Relaxed surfaces of Zr2PtSi2 (Immm)

Miller indices refer to the conventional cell with roughly a = 3.8 Å, b = 5.4 Å, c = 8.3 Å. A slab's termination, or an adsorbate's site, needn't be the most stable one. Unless it was free, the lattice is the bulk crystal's, which may come from another functional.

A (121) slab (4 Pt, 8 Si and 8 Zr atoms), relaxed in r2SCAN:
20
Lattice="5.2878 0 0 -0.1866 7.5335 0 0 0 22.241" pbc="T T F"
Si 3.155 3.407 7.682
Zr 3.204 6.211 7.665
Si 0.562 6.963 7.931
Pt 4.547 1.37 8.058
Zr 0.504 4.229 8.443
Zr 2.025 1.461 9.556
Si 1.754 6.216 9.926
Pt 3.23 4.26 10.058
Si 4.689 2.344 10.217
Zr 4.446 7.045 10.5
Zr 0.678 4.3 11.741
Si 0.622 1.467 12.024
Pt 1.894 7.085 12.183
Si 3.37 5.128 12.315
Zr 3.285 2.35 12.685
Zr 4.62 7.116 13.798
Pt 0.764 2.441 14.183
Si 4.563 4.381 14.31
Si 2.155 0.404 14.559
Zr 1.921 5.133 14.576

A (121) slab with H added as an adsorbate (1 H, 8 Pt, 16 Si and 16 Zr atoms), relaxed in r2SCAN with the first 20 atoms held:
41
Lattice="5.1012 7.5335 0 -5.4745 7.5335 0 0 0 22.241" pbc="T T F"
Si -2.133 3.407 6.432
Zr -2.084 6.211 6.415
Zr 3.204 6.211 6.415
Si -2.319 10.941 6.432
Si -4.726 6.963 6.681
Si 0.562 6.963 6.681
Pt -0.741 1.37 6.808
Pt -0.928 8.904 6.808
Zr 0.504 4.229 7.193
Zr 0.317 11.762 7.193
Zr -3.449 8.995 8.306
Zr 1.839 8.995 8.306
Si -3.534 6.216 8.676
Si 1.754 6.216 8.676
Pt -2.058 4.26 8.808
Pt -2.244 11.793 8.808
Si -0.599 2.344 8.967
Si -0.786 9.878 8.967
Zr -0.842 7.045 9.25
Zr 4.446 7.045 9.25
Zr 0.672 4.3 10.485
Zr 0.486 11.838 10.494
Si 0.625 1.467 10.774
Si 0.434 9.015 10.82
Pt -3.395 7.084 10.934
Pt 1.885 7.087 10.916
Si -1.923 5.124 11.067
Si 3.359 5.137 11.055
Zr -2.185 9.886 11.432
Zr 3.104 9.878 11.426
Zr -0.673 7.12 12.545
Zr 4.616 7.121 12.55
Pt 0.753 2.449 12.928
Pt 0.576 9.992 13.022
Si -0.937 11.93 13.038
Si -0.738 4.383 13.056
Zr 1.907 5.11 13.319
Zr -3.371 5.158 13.337
Si 1.967 7.9 13.277
Si -3.323 7.959 13.306
H 1.404 10.684 14.287

A (121) slab with H added as an adsorbate (1 H, 8 Pt, 16 Si and 16 Zr atoms), relaxed in r2SCAN with the first 20 atoms held:
41
Lattice="5.1012 7.5335 0 -5.4745 7.5335 0 0 0 22.241" pbc="T T F"
Si -2.133 3.407 6.432
Zr -2.084 6.211 6.415
Zr 3.204 6.211 6.415
Si -2.319 10.941 6.432
Si -4.726 6.963 6.681
Si 0.562 6.963 6.681
Pt -0.741 1.37 6.808
Pt -0.928 8.904 6.808
Zr 0.504 4.229 7.193
Zr 0.317 11.762 7.193
Zr -3.449 8.995 8.306
Zr 1.839 8.995 8.306
Si -3.534 6.216 8.676
Si 1.754 6.216 8.676
Pt -2.058 4.26 8.808
Pt -2.244 11.793 8.808
Si -0.599 2.344 8.967
Si -0.786 9.878 8.967
Zr -0.842 7.045 9.25
Zr 4.446 7.045 9.25
Zr 0.679 4.301 10.481
Zr 0.495 11.83 10.49
Si 0.619 1.471 10.775
Si 0.43 8.995 10.778
Pt 1.891 7.082 10.936
Pt -3.392 7.085 10.969
Si -1.913 5.12 11.064
Si 3.378 5.134 11.054
Zr -2.19 9.916 11.404
Zr 3.097 9.877 11.437
Zr 4.615 7.1 12.548
Zr -0.68 7.113 12.568
Pt 0.766 2.423 12.942
Pt 0.576 9.967 12.93
Si -0.916 11.894 13.043
Si -0.721 4.377 13.056
Zr -3.371 5.143 13.323
Zr 1.929 5.132 13.316
Si 1.979 7.937 13.311
Si -3.225 8.013 13.291
H -4.36 6.864 13.923
